Relaxed structures from a DFT study of these cases:
- a 2-atom Au cluster on TiN(111), with a full layer of NH in the places of the next N
- a single Au adatom on TiN(111), with a full layer of NH in the places of the next N
- a 3-atom Au cluster on TiN(111), with a full layer of NH in the places of the next N
- a 4-atom Au cluster on TiN(111), with a full layer of NH in the places of the next N
- a 5-atom Au cluster on TiN(111), with a full layer of NH in the places of the next N
- a 6-atom Au cluster on TiN(111), with a full layer of NH in the places of the next N

They can include metastable forms and reference structures, such as a clean host or a free molecule. Learned potentials proposed many of the starting structures, and made any amorphous part.

A slab (AuH12N48O12Ti48), relaxed in r2SCAN+rVV10 with the first 48 atoms held:
121
Lattice="10.3475 0 0 -5.1737 8.9612 0 0 0 28.9" pbc="T T F"
O 1.725 0 2
O 6.898 0 2
O -0.862 1.494 2
O 4.311 1.494 2
O 1.725 2.987 2
O 6.898 2.987 2
O -0.862 4.481 2
O 4.311 4.481 2
O -3.449 5.974 2
O 1.725 5.974 2
O -0.862 7.468 2
O 4.311 7.468 2
Ti 3.449 0 2.95
Ti 8.623 0 2.95
Ti 0.862 1.494 2.95
Ti 6.036 1.494 2.95
Ti -1.725 2.987 2.95
Ti 3.449 2.987 2.95
Ti 0.862 4.481 2.95
Ti 6.036 4.481 2.95
Ti -1.725 5.974 2.95
Ti 3.449 5.974 2.95
Ti -4.312 7.468 2.95
Ti 0.862 7.468 2.95
N 0 0 4.17
N 5.174 0 4.17
N 2.587 1.494 4.17
N 7.761 1.494 4.17
N 0 2.987 4.17
N 5.174 2.987 4.17
N -2.587 4.481 4.17
N 2.587 4.481 4.17
N 0 5.974 4.17
N 5.174 5.974 4.17
N -2.587 7.468 4.17
N 2.587 7.468 4.17
Ti 1.725 0 5.389
Ti 6.898 0 5.389
Ti -0.862 1.494 5.389
Ti 4.311 1.494 5.389
Ti 1.725 2.987 5.389
Ti 6.898 2.987 5.389
Ti -0.862 4.481 5.389
Ti 4.311 4.481 5.389
Ti -3.449 5.974 5.389
Ti 1.725 5.974 5.389
Ti -0.862 7.468 5.389
Ti 4.311 7.468 5.389
N 8.623 0 6.6
N 0.863 1.494 6.6
N 6.032 1.494 6.603
N -1.725 2.987 6.6
N 3.448 2.989 6.606
N 0.864 4.484 6.603
N 6.035 4.48 6.605
N -1.723 5.974 6.605
N 3.451 5.974 6.606
N -4.31 7.464 6.603
N 0.862 7.469 6.605
N -1.725 8.96 6.605
Ti 5.169 0.002 7.822
Ti 2.583 1.494 7.809
Ti 7.756 1.493 7.802
Ti 0.002 2.991 7.802
Ti 5.169 2.985 7.822
Ti -2.585 4.477 7.809
Ti 2.587 4.486 7.823
Ti 0.004 5.977 7.822
Ti 5.177 5.971 7.822
Ti -2.586 7.463 7.822
Ti 2.588 7.471 7.809
Ti -5.172 8.957 7.802
N 6.897 0.001 9.04
N -0.862 1.494 9.012
N 1.725 2.989 9.04
N 6.897 2.987 9.04
N -0.861 4.482 9.04
N 4.312 7.467 9.039
N -3.449 8.96 9.039
N 4.319 1.494 9.051
N 4.311 4.481 9.051
N -3.452 5.981 9.051
N 1.721 5.969 9.051
N -0.862 7.468 9.051
Ti 3.461 0.008 10.285
Ti 8.624 0.003 10.259
Ti 0.861 1.495 10.259
Ti 6.071 1.495 10.311
Ti -1.723 2.987 10.259
Ti 3.461 2.981 10.286
Ti 0.846 4.452 10.311
Ti 6.037 4.495 10.286
Ti -1.736 5.982 10.286
Ti 3.438 5.969 10.286
Ti -4.328 7.498 10.31
Ti 0.863 7.456 10.286
N -0.009 0.016 11.328
N 2.588 1.494 11.337
N 7.779 1.494 11.328
N -0.009 2.972 11.328
N 5.181 2.99 11.346
N -2.587 4.482 11.337
N 2.586 4.474 11.345
N -0.005 5.97 11.345
N 5.168 5.979 11.345
N -2.588 7.475 11.345
N 2.587 7.468 11.337
N 0.007 8.959 11.345
H -0.141 0.247 12.348
H 2.472 1.492 12.347
H 8.049 1.493 12.348
H -0.142 2.737 12.348
H 7.818 4.378 12.347
H 2.646 7.566 12.347
H 5.203 0.016 12.361
H 5.205 2.975 12.361
H 2.56 4.461 12.361
H -0.003 5.939 12.36
H 5.174 6.007 12.36
H -2.613 7.488 12.36
Au -0.858 1.496 14.04

A slab (AuH12N48O12Ti48), relaxed in r2SCAN+rVV10 with the first 48 atoms held:
121
Lattice="10.3475 0 0 -5.1737 8.9612 0 0 0 28.9" pbc="T T F"
O 1.725 0 2
O 6.898 0 2
O -0.862 1.494 2
O 4.311 1.494 2
O 1.725 2.987 2
O 6.898 2.987 2
O -0.862 4.481 2
O 4.311 4.481 2
O -3.449 5.974 2
O 1.725 5.974 2
O -0.862 7.468 2
O 4.311 7.468 2
Ti 3.449 0 2.95
Ti 8.623 0 2.95
Ti 0.862 1.494 2.95
Ti 6.036 1.494 2.95
Ti -1.725 2.987 2.95
Ti 3.449 2.987 2.95
Ti 0.862 4.481 2.95
Ti 6.036 4.481 2.95
Ti -1.725 5.974 2.95
Ti 3.449 5.974 2.95
Ti -4.312 7.468 2.95
Ti 0.862 7.468 2.95
N 0 0 4.17
N 5.174 0 4.17
N 2.587 1.494 4.17
N 7.761 1.494 4.17
N 0 2.987 4.17
N 5.174 2.987 4.17
N -2.587 4.481 4.17
N 2.587 4.481 4.17
N 0 5.974 4.17
N 5.174 5.974 4.17
N -2.587 7.468 4.17
N 2.587 7.468 4.17
Ti 1.725 0 5.389
Ti 6.898 0 5.389
Ti -0.862 1.494 5.389
Ti 4.311 1.494 5.389
Ti 1.725 2.987 5.389
Ti 6.898 2.987 5.389
Ti -0.862 4.481 5.389
Ti 4.311 4.481 5.389
Ti -3.449 5.974 5.389
Ti 1.725 5.974 5.389
Ti -0.862 7.468 5.389
Ti 4.311 7.468 5.389
N 3.448 0 6.601
N 0.859 1.494 6.606
N 6.037 1.494 6.601
N -1.725 2.989 6.608
N 3.449 2.988 6.602
N 0.862 4.48 6.608
N 6.038 4.484 6.606
N -1.723 5.974 6.607
N 3.45 5.974 6.608
N -4.313 7.469 6.608
N 0.864 7.464 6.605
N 3.449 8.96 6.607
Ti 10.342 0.002 7.825
Ti 2.582 1.494 7.806
Ti 7.758 1.494 7.812
Ti -0.004 2.985 7.827
Ti 5.176 2.991 7.806
Ti -2.586 4.486 7.825
Ti 2.589 4.476 7.814
Ti 0.004 5.971 7.825
Ti 5.177 5.977 7.827
Ti -2.586 7.47 7.812
Ti 2.587 7.463 7.825
Ti 0.002 8.957 7.803
N 1.723 0.001 9.041
N 4.311 1.494 9.014
N 1.723 2.987 9.044
N 6.899 2.989 9.041
N 4.312 4.482 9.044
N -0.861 7.466 9.039
N 1.725 8.96 9.039
N -0.856 1.494 9.053
N -0.862 4.481 9.053
N 1.721 5.98 9.053
N 6.895 5.969 9.053
N 4.311 7.468 9.053
Ti 3.453 0.002 10.259
Ti 8.634 0.007 10.288
Ti 0.896 1.495 10.314
Ti 6.033 1.491 10.259
Ti -1.716 2.979 10.289
Ti 3.45 2.987 10.266
Ti 0.861 4.494 10.29
Ti 6.019 4.452 10.314
Ti -1.736 5.968 10.288
Ti 3.439 5.982 10.29
Ti 0.845 7.497 10.312
Ti 6.039 7.457 10.289
N 5.166 0.014 11.323
N 2.606 1.492 11.332
N 7.759 1.493 11.339
N 0.005 2.989 11.348
N 5.165 2.97 11.332
N 2.586 4.482 11.34
N 7.759 4.474 11.349
N -0.005 5.98 11.349
N 5.169 5.971 11.348
N -2.586 7.469 11.339
N 2.585 7.475 11.349
N -5.167 8.96 11.349
H 2.873 1.475 12.349
H 7.64 1.491 12.35
H 5.047 2.731 12.349
H -2.523 7.571 12.349
H 0.032 0.01 12.364
H 5.03 0.248 12.352
H 0.028 2.979 12.363
H 2.637 4.394 12.352
H 7.737 4.458 12.364
H 5.168 5.946 12.363
H -0.011 6.027 12.364
H 2.548 7.505 12.364
Au 4.373 1.383 14.043

A slab (AuH12N48O12Ti48), relaxed in RPBE with the first 48 atoms held:
121
Lattice="10.3475 0 0 -5.1737 8.9612 0 0 0 28.9" pbc="T T F"
O 1.725 0 2
O 6.898 0 2
O -0.862 1.494 2
O 4.311 1.494 2
O 1.725 2.987 2
O 6.898 2.987 2
O -0.862 4.481 2
O 4.311 4.481 2
O -3.449 5.974 2
O 1.725 5.974 2
O -0.862 7.468 2
O 4.311 7.468 2
Ti 3.449 0 2.95
Ti 8.623 0 2.95
Ti 0.862 1.494 2.95
Ti 6.036 1.494 2.95
Ti -1.725 2.987 2.95
Ti 3.449 2.987 2.95
Ti 0.862 4.481 2.95
Ti 6.036 4.481 2.95
Ti -1.725 5.974 2.95
Ti 3.449 5.974 2.95
Ti -4.312 7.468 2.95
Ti 0.862 7.468 2.95
N 0 0 4.17
N 5.174 0 4.17
N 2.587 1.494 4.17
N 7.761 1.494 4.17
N 0 2.987 4.17
N 5.174 2.987 4.17
N -2.587 4.481 4.17
N 2.587 4.481 4.17
N 0 5.974 4.17
N 5.174 5.974 4.17
N -2.587 7.468 4.17
N 2.587 7.468 4.17
Ti 1.725 0 5.389
Ti 6.898 0 5.389
Ti -0.862 1.494 5.389
Ti 4.311 1.494 5.389
Ti 1.725 2.987 5.389
Ti 6.898 2.987 5.389
Ti -0.862 4.481 5.389
Ti 4.311 4.481 5.389
Ti -3.449 5.974 5.389
Ti 1.725 5.974 5.389
Ti -0.862 7.468 5.389
Ti 4.311 7.468 5.389
N 3.449 -0.001 6.641
N 8.622 -0.001 6.635
N 0.863 1.494 6.635
N 6.033 1.494 6.639
N -1.725 2.988 6.634
N 3.449 2.988 6.641
N 0.864 4.484 6.638
N 6.035 4.48 6.641
N -1.724 5.974 6.641
N 3.45 5.974 6.641
N -4.31 7.465 6.638
N 0.862 7.468 6.641
Ti 5.169 0.002 7.884
Ti 2.581 1.494 7.871
Ti 7.756 1.494 7.865
Ti 0.002 2.991 7.865
Ti 5.169 2.985 7.884
Ti -2.584 4.476 7.871
Ti 2.587 4.486 7.884
Ti 0.004 5.977 7.884
Ti 5.178 5.971 7.884
Ti -2.586 7.463 7.884
Ti 2.59 7.473 7.871
Ti -5.172 8.957 7.865
N 6.897 0 9.117
N -0.862 1.494 9.09
N 4.319 1.494 9.127
N 1.725 2.989 9.117
N 6.897 2.987 9.117
N -0.861 4.482 9.117
N 4.311 4.481 9.127
N -3.453 5.98 9.127
N 1.721 5.968 9.127
N -0.862 7.468 9.127
N 4.312 7.467 9.117
N -3.449 8.96 9.117
Ti 3.46 0.008 10.383
Ti 8.624 0.002 10.355
Ti 0.86 1.494 10.354
Ti 6.072 1.494 10.411
Ti -1.723 2.986 10.354
Ti 3.461 2.98 10.383
Ti 0.844 4.45 10.411
Ti 6.037 4.494 10.383
Ti -1.737 5.98 10.383
Ti 3.437 5.968 10.383
Ti -4.329 7.499 10.411
Ti 0.863 7.455 10.383
N -0.009 0.015 11.459
N 2.59 1.494 11.46
N 7.778 1.494 11.459
N -0.009 2.972 11.459
N 5.18 2.99 11.471
N -2.588 4.483 11.46
N 2.586 4.474 11.471
N -0.005 5.97 11.471
N 5.169 5.978 11.471
N -2.588 7.474 11.471
N 2.585 7.465 11.46
N 0.006 8.959 11.471
H 5.205 0.007 12.491
H -0.132 0.23 12.483
H 2.489 1.494 12.477
H 8.026 1.495 12.483
H -0.134 2.756 12.483
H 5.205 2.98 12.491
H -2.538 4.396 12.477
H 2.564 4.456 12.491
H -0.01 5.943 12.491
H 5.163 6.005 12.491
H -2.609 7.492 12.491
H 2.635 7.551 12.477
Au -0.861 1.5 14.344

A slab (AuH12N48O12Ti48), relaxed in PBEsol with the first 48 atoms held:
121
Lattice="10.3475 0 0 -5.1737 8.9612 0 0 0 28.9" pbc="T T F"
O 1.725 0 2
O 6.898 0 2
O -0.862 1.494 2
O 4.311 1.494 2
O 1.725 2.987 2
O 6.898 2.987 2
O -0.862 4.481 2
O 4.311 4.481 2
O -3.449 5.974 2
O 1.725 5.974 2
O -0.862 7.468 2
O 4.311 7.468 2
Ti 3.449 0 2.95
Ti 8.623 0 2.95
Ti 0.862 1.494 2.95
Ti 6.036 1.494 2.95
Ti -1.725 2.987 2.95
Ti 3.449 2.987 2.95
Ti 0.862 4.481 2.95
Ti 6.036 4.481 2.95
Ti -1.725 5.974 2.95
Ti 3.449 5.974 2.95
Ti -4.312 7.468 2.95
Ti 0.862 7.468 2.95
N 0 0 4.17
N 5.174 0 4.17
N 2.587 1.494 4.17
N 7.761 1.494 4.17
N 0 2.987 4.17
N 5.174 2.987 4.17
N -2.587 4.481 4.17
N 2.587 4.481 4.17
N 0 5.974 4.17
N 5.174 5.974 4.17
N -2.587 7.468 4.17
N 2.587 7.468 4.17
Ti 1.725 0 5.389
Ti 6.898 0 5.389
Ti -0.862 1.494 5.389
Ti 4.311 1.494 5.389
Ti 1.725 2.987 5.389
Ti 6.898 2.987 5.389
Ti -0.862 4.481 5.389
Ti 4.311 4.481 5.389
Ti -3.449 5.974 5.389
Ti 1.725 5.974 5.389
Ti -0.862 7.468 5.389
Ti 4.311 7.468 5.389
N 8.622 -0.001 6.587
N 0.863 1.494 6.587
N 6.032 1.494 6.591
N -1.725 2.988 6.587
N 3.449 2.988 6.593
N 0.864 4.484 6.591
N 6.035 4.48 6.593
N -1.724 5.975 6.593
N 3.45 5.974 6.593
N -4.31 7.465 6.591
N 0.862 7.468 6.593
N -1.724 8.96 6.593
Ti 5.17 0.002 7.804
Ti 2.583 1.493 7.791
Ti 7.756 1.494 7.784
Ti 0.002 2.991 7.784
Ti 5.17 2.985 7.804
Ti -2.585 4.478 7.791
Ti 2.587 4.484 7.804
Ti 0.003 5.976 7.804
Ti 5.177 5.972 7.804
Ti -2.587 7.464 7.804
Ti 2.588 7.47 7.791
Ti -5.172 8.957 7.784
N 6.897 0 9.009
N -0.862 1.494 8.981
N 4.32 1.494 9.02
N 1.725 2.989 9.009
N 6.897 2.987 9.009
N -0.861 4.482 9.009
N 4.311 4.481 9.019
N -3.454 5.982 9.02
N 1.72 5.967 9.02
N -0.862 7.468 9.019
N 4.312 7.467 9.009
N -3.449 8.96 9.009
Ti 3.46 0.008 10.242
Ti 8.624 0.003 10.214
Ti 0.86 1.494 10.214
Ti -1.723 2.986 10.214
Ti 3.461 2.98 10.241
Ti 6.037 4.494 10.242
Ti -1.736 5.981 10.242
Ti 3.437 5.969 10.242
Ti 0.863 7.455 10.241
Ti 6.074 1.494 10.269
Ti 0.844 4.449 10.269
Ti -4.33 7.5 10.269
N -0.01 0.018 11.29
N 2.589 1.494 11.295
N 7.781 1.494 11.29
N -0.01 2.97 11.29
N 5.18 2.99 11.304
N -2.588 4.483 11.295
N 2.587 4.474 11.304
N -0.006 5.971 11.304
N 5.168 5.978 11.304
N -2.587 7.474 11.304
N 2.586 7.466 11.295
N 0.006 8.958 11.304
H 5.211 0.009 12.327
H -0.161 0.279 12.319
H 2.466 1.494 12.313
H 8.082 1.494 12.319
H -0.16 2.71 12.319
H 5.211 2.977 12.327
H -2.526 4.377 12.313
H 2.56 4.453 12.327
H -0.01 5.937 12.327
H 5.163 6.011 12.327
H -2.614 7.495 12.327
H 2.646 7.572 12.313
Au -0.86 1.497 13.979

A slab (Au2H12N48O12Ti48, net moment 0.8 μB), relaxed in r2SCAN+rVV10 with the first 48 atoms held:
122
Lattice="10.3475 0 0 -5.1737 8.9612 0 0 0 28.9" pbc="T T F"
O 1.725 0 2
O 6.898 0 2
O -0.862 1.494 2
O 4.311 1.494 2
O 1.725 2.987 2
O 6.898 2.987 2
O -0.862 4.481 2
O 4.311 4.481 2
O -3.449 5.974 2
O 1.725 5.974 2
O -0.862 7.468 2
O 4.311 7.468 2
Ti 3.449 0 2.95
Ti 8.623 0 2.95
Ti 0.862 1.494 2.95
Ti 6.036 1.494 2.95
Ti -1.725 2.987 2.95
Ti 3.449 2.987 2.95
Ti 0.862 4.481 2.95
Ti 6.036 4.481 2.95
Ti -1.725 5.974 2.95
Ti 3.449 5.974 2.95
Ti -4.312 7.468 2.95
Ti 0.862 7.468 2.95
N 0 0 4.17
N 5.174 0 4.17
N 2.587 1.494 4.17
N 7.761 1.494 4.17
N 0 2.987 4.17
N 5.174 2.987 4.17
N -2.587 4.481 4.17
N 2.587 4.481 4.17
N 0 5.974 4.17
N 5.174 5.974 4.17
N -2.587 7.468 4.17
N 2.587 7.468 4.17
Ti 1.725 0 5.389
Ti 6.898 0 5.389
Ti -0.862 1.494 5.389
Ti 4.311 1.494 5.389
Ti 1.725 2.987 5.389
Ti 6.898 2.987 5.389
Ti -0.862 4.481 5.389
Ti 4.311 4.481 5.389
Ti -3.449 5.974 5.389
Ti 1.725 5.974 5.389
Ti -0.862 7.468 5.389
Ti 4.311 7.468 5.389
N 8.623 0.002 6.606
N 0.863 1.492 6.602
N 6.036 1.494 6.607
N 3.451 2.986 6.602
N 8.62 2.988 6.604
N 0.862 4.481 6.6
N 6.035 4.481 6.607
N -1.727 5.974 6.606
N 3.45 5.977 6.603
N -4.311 7.468 6.606
N 0.863 7.469 6.605
N -1.723 8.959 6.605
Ti 0 0.001 7.819
Ti 2.59 1.49 7.809
Ti 7.76 1.497 7.822
Ti -0.003 2.986 7.805
Ti 5.172 2.987 7.82
Ti 2.59 4.481 7.805
Ti 7.756 4.48 7.823
Ti 0 5.974 7.807
Ti 5.171 5.978 7.821
Ti -2.587 7.466 7.823
Ti 2.59 7.472 7.819
Ti 0.001 8.96 7.821
N 6.899 -0.001 9.049
N 4.311 1.493 9.047
N 9.482 1.492 9.044
N 1.724 2.989 9.024
N -0.866 4.48 9.037
N 4.313 4.481 9.044
N 1.726 5.976 9.031
N -0.865 7.471 9.047
N -3.447 8.96 9.045
N 6.901 2.987 9.053
N -3.446 5.974 9.051
N 4.311 7.467 9.051
Ti 3.439 0.022 10.303
Ti 0.861 1.495 10.265
Ti 6.04 1.496 10.291
Ti -1.708 2.983 10.298
Ti 3.446 2.992 10.277
Ti 0.86 4.481 10.256
Ti 6.047 4.478 10.293
Ti -1.71 5.982 10.3
Ti 3.444 5.961 10.286
Ti 0.854 7.464 10.285
Ti 6.034 7.465 10.292
Ti 3.447 8.945 10.299
N 0.001 0.002 11.343
N 5.173 0.003 11.345
N 2.578 1.506 11.335
N 7.764 1.491 11.35
N 0.007 2.988 11.326
N 5.174 2.989 11.343
N -2.579 4.482 11.348
N 2.582 4.477 11.325
N 0.004 5.975 11.325
N 5.174 5.971 11.345
N -2.588 7.471 11.349
N 2.579 7.457 11.348
H 0.157 3.01 12.347
H 2.459 4.453 12.347
H 0.04 0.074 12.357
H 7.785 1.497 12.365
H 2.471 1.664 12.356
H 5.098 2.987 12.357
H -2.523 4.484 12.363
H 0.143 5.853 12.356
H 5.135 5.963 12.36
H 2.525 7.369 12.362
H -2.566 7.476 12.364
H -0.007 8.932 12.361
Au 1.613 2.759 14.247
Au 1.03 5.264 14.28

A slab (Au2H12N48O12Ti48, net moment 0.8 μB), relaxed in r2SCAN+rVV10 with the first 48 atoms held:
122
Lattice="10.3475 0 0 -5.1737 8.9612 0 0 0 28.9" pbc="T T F"
O 1.725 0 2
O 6.898 0 2
O -0.862 1.494 2
O 4.311 1.494 2
O 1.725 2.987 2
O 6.898 2.987 2
O -0.862 4.481 2
O 4.311 4.481 2
O -3.449 5.974 2
O 1.725 5.974 2
O -0.862 7.468 2
O 4.311 7.468 2
Ti 3.449 0 2.95
Ti 8.623 0 2.95
Ti 0.862 1.494 2.95
Ti 6.036 1.494 2.95
Ti -1.725 2.987 2.95
Ti 3.449 2.987 2.95
Ti 0.862 4.481 2.95
Ti 6.036 4.481 2.95
Ti -1.725 5.974 2.95
Ti 3.449 5.974 2.95
Ti -4.312 7.468 2.95
Ti 0.862 7.468 2.95
N 0 0 4.17
N 5.174 0 4.17
N 2.587 1.494 4.17
N 7.761 1.494 4.17
N 0 2.987 4.17
N 5.174 2.987 4.17
N -2.587 4.481 4.17
N 2.587 4.481 4.17
N 0 5.974 4.17
N 5.174 5.974 4.17
N -2.587 7.468 4.17
N 2.587 7.468 4.17
Ti 1.725 0 5.389
Ti 6.898 0 5.389
Ti -0.862 1.494 5.389
Ti 4.311 1.494 5.389
Ti 1.725 2.987 5.389
Ti 6.898 2.987 5.389
Ti -0.862 4.481 5.389
Ti 4.311 4.481 5.389
Ti -3.449 5.974 5.389
Ti 1.725 5.974 5.389
Ti -0.862 7.468 5.389
Ti 4.311 7.468 5.389
N 8.621 0 6.603
N 0.863 1.494 6.601
N 6.033 1.494 6.606
N -1.726 2.988 6.603
N 3.45 2.989 6.606
N 0.864 4.482 6.604
N 6.036 4.48 6.608
N -1.724 5.974 6.608
N 3.45 5.975 6.606
N -4.309 7.466 6.605
N 0.861 7.469 6.607
N -1.724 8.96 6.607
Ti 5.172 -0.001 7.825
Ti 2.586 1.493 7.81
Ti 7.756 1.495 7.811
Ti -0.001 2.99 7.806
Ti 5.171 2.987 7.823
Ti -2.586 4.477 7.822
Ti 2.59 4.486 7.818
Ti 0.004 5.973 7.821
Ti 5.176 5.974 7.822
Ti -2.586 7.464 7.825
Ti 2.586 7.468 7.818
Ti -5.172 8.96 7.806
N 6.896 0.001 9.044
N -0.862 1.495 9.025
N 4.314 1.493 9.049
N 1.725 2.989 9.031
N 6.899 2.986 9.049
N -0.864 4.481 9.045
N 4.311 4.481 9.049
N 1.724 5.974 9.05
N 4.312 7.465 9.041
N -3.447 8.959 9.039
N -3.451 5.976 9.052
N -0.864 7.471 9.052
Ti 3.45 0.017 10.303
Ti 0.862 1.49 10.259
Ti 6.06 1.497 10.303
Ti -1.717 2.986 10.286
Ti 3.45 2.979 10.285
Ti 0.853 4.47 10.28
Ti 6.036 4.487 10.29
Ti -1.731 5.984 10.292
Ti 3.435 5.964 10.298
Ti 0.862 7.465 10.291
Ti 6.024 7.479 10.295
Ti 3.45 8.959 10.259
N -0.003 0.004 11.32
N 5.179 0.001 11.35
N 2.584 1.499 11.332
N 7.774 1.49 11.337
N -0.001 2.981 11.326
N 5.177 2.99 11.345
N -2.585 4.483 11.343
N 2.581 4.47 11.346
N -0.003 5.972 11.344
N 5.17 5.976 11.348
N -2.59 7.473 11.348
N 2.588 7.469 11.342
H -0.074 0.129 12.345
H 0.075 2.873 12.35
H 5.188 0.021 12.366
H 7.96 1.45 12.358
H 2.409 1.566 12.359
H 5.15 2.972 12.36
H -2.56 4.439 12.357
H 2.527 4.381 12.361
H 0.017 5.93 12.358
H 5.156 6.003 12.364
H -2.621 7.52 12.363
H 2.633 7.545 12.356
Au 9.303 1.07 14.255
Au 1.314 2.098 14.259

A slab (Au2H12N48O12Ti48), relaxed in r2SCAN+rVV10 with the first 48 atoms held:
122
Lattice="10.3475 0 0 -5.1737 8.9612 0 0 0 28.9" pbc="T T F"
O 1.725 0 2
O 6.898 0 2
O -0.862 1.494 2
O 4.311 1.494 2
O 1.725 2.987 2
O 6.898 2.987 2
O -0.862 4.481 2
O 4.311 4.481 2
O -3.449 5.974 2
O 1.725 5.974 2
O -0.862 7.468 2
O 4.311 7.468 2
Ti 3.449 0 2.95
Ti 8.623 0 2.95
Ti 0.862 1.494 2.95
Ti 6.036 1.494 2.95
Ti -1.725 2.987 2.95
Ti 3.449 2.987 2.95
Ti 0.862 4.481 2.95
Ti 6.036 4.481 2.95
Ti -1.725 5.974 2.95
Ti 3.449 5.974 2.95
Ti -4.312 7.468 2.95
Ti 0.862 7.468 2.95
N 0 0 4.17
N 5.174 0 4.17
N 2.587 1.494 4.17
N 7.761 1.494 4.17
N 0 2.987 4.17
N 5.174 2.987 4.17
N -2.587 4.481 4.17
N 2.587 4.481 4.17
N 0 5.974 4.17
N 5.174 5.974 4.17
N -2.587 7.468 4.17
N 2.587 7.468 4.17
Ti 1.725 0 5.389
Ti 6.898 0 5.389
Ti -0.862 1.494 5.389
Ti 4.311 1.494 5.389
Ti 1.725 2.987 5.389
Ti 6.898 2.987 5.389
Ti -0.862 4.481 5.389
Ti 4.311 4.481 5.389
Ti -3.449 5.974 5.389
Ti 1.725 5.974 5.389
Ti -0.862 7.468 5.389
Ti 4.311 7.468 5.389
N 8.622 0.002 6.603
N 0.861 1.491 6.604
N 6.035 1.498 6.608
N 3.449 2.984 6.607
N 8.62 2.99 6.608
N 0.863 4.479 6.604
N 6.035 4.482 6.608
N -1.722 5.973 6.607
N 3.451 5.973 6.606
N 0.865 7.468 6.604
N 6.036 7.465 6.606
N -1.724 8.96 6.604
Ti 2.584 1.483 7.822
Ti 7.763 1.489 7.817
Ti 0.001 2.987 7.815
Ti 5.174 2.996 7.832
Ti 2.586 4.477 7.821
Ti 7.752 4.485 7.832
Ti 0.01 5.971 7.822
Ti 5.176 5.97 7.83
Ti -2.585 7.466 7.821
Ti 2.591 7.473 7.82
Ti -0.001 8.96 7.815
Ti 5.167 8.959 7.821
N 1.728 0.001 9.041
N 6.901 0 9.045
N 4.311 1.489 9.041
N 9.484 1.49 9.045
N 1.723 2.984 9.044
N -0.858 4.478 9.041
N 1.722 5.971 9.04
N -0.859 7.468 9.044
N 4.311 7.469 9.043
N 6.884 3.011 9.062
N 4.321 4.48 9.057
N 6.894 5.966 9.058
Ti 3.417 5.955 10.229
Ti -4.278 7.486 10.231
Ti 0.863 1.489 10.272
Ti 6.039 1.492 10.267
Ti 3.444 2.985 10.271
Ti 8.623 2.984 10.267
Ti 0.861 4.471 10.294
Ti -1.72 5.978 10.271
Ti 0.867 7.465 10.272
Ti -1.715 8.958 10.294
Ti 3.453 8.955 10.295
Ti 6.025 4.501 10.364
N 2.586 1.488 11.344
N 7.761 1.492 11.34
N -0.001 2.981 11.344
N 5.16 2.95 11.339
N -2.548 4.473 11.339
N 2.58 4.472 11.34
N 0.005 5.971 11.344
N -2.575 7.469 11.34
N 2.594 7.461 11.349
N 0.006 8.959 11.344
N 5.176 8.951 11.349
N 5.144 6.028 11.459
H 4.702 6.77 12.011
H 0.049 0.038 12.363
H 5.183 0.009 12.359
H 2.596 1.512 12.358
H 7.732 1.54 12.354
H 5.152 2.901 12.358
H -0.01 2.983 12.359
H -2.499 4.454 12.357
H 2.674 4.503 12.352
H -0.018 5.977 12.358
H -2.651 7.402 12.352
H 2.528 7.445 12.363
Au 5.674 5.114 13.303
Au 6.347 3.948 15.395
